Relaxed surfaces of CdAsP (I212121)

Miller indices refer to the conventional cell with roughly a = 4.6 Å, b = 7.9 Å, c = 8.1 Å. A slab's termination, or an adsorbate's site, needn't be the most stable one. Unless it was free, the lattice is the bulk crystal's, which may come from another functional.

A (010) slab (16 As, 16 Cd and 16 P atoms), relaxed in r2SCAN with the first 18 atoms held:
48
Lattice="9.1906 0 0 4.5953 8.1724 0 0 0 28.162" pbc="T T F"
As 1.149 0 12.467
As 5.744 0 12.467
Cd 3.975 2.043 12.908
Cd 8.571 2.043 12.908
Cd 7.513 6.129 12.908
Cd 12.108 6.129 12.908
As 5.744 4.086 13.348
As 10.339 4.086 13.348
P 2.298 2.686 14.814
P 6.893 2.686 14.814
P 4.595 5.486 14.814
P 9.191 5.486 14.814
As 3.446 4.086 16.279
As 8.042 4.086 16.279
Cd 5.215 2.043 16.72
Cd 9.811 2.043 16.72
Cd 6.273 6.129 16.72
Cd 10.868 6.129 16.72
P 1.804 3.077 6.918
P 5.087 5.091 6.917
P 6.342 3.339 7.37
P 9.741 4.83 7.37
As 3.446 4.085 8.239
As 8.041 4.086 8.85
Cd 9.851 1.997 9.004
Cd 6.231 6.177 8.999
Cd 5.131 2.006 9.19
Cd 10.948 6.172 9.185
As 3.424 0.001 9.547
As 8.063 0 9.549
P 2.282 1.417 10.999
P 6.898 1.393 11.008
P 4.611 6.755 10.999
P 9.183 6.781 11.009
As 8.015 0.046 17.087
As 8.037 8.072 17.291
P 6.842 1.422 18.593
P 4.532 6.896 18.637
P 2.299 1.375 18.673
P 9.395 6.766 18.732
Cd 8.808 2.637 19.772
As 5.802 0.102 20.186
As 0.981 0.163 20.159
Cd 4.048 2.435 20.277
As 8.946 5.211 20.44
Cd 12.039 6.061 20.594
Cd 6.372 5.372 20.851
As 4.277 4.37 21.939
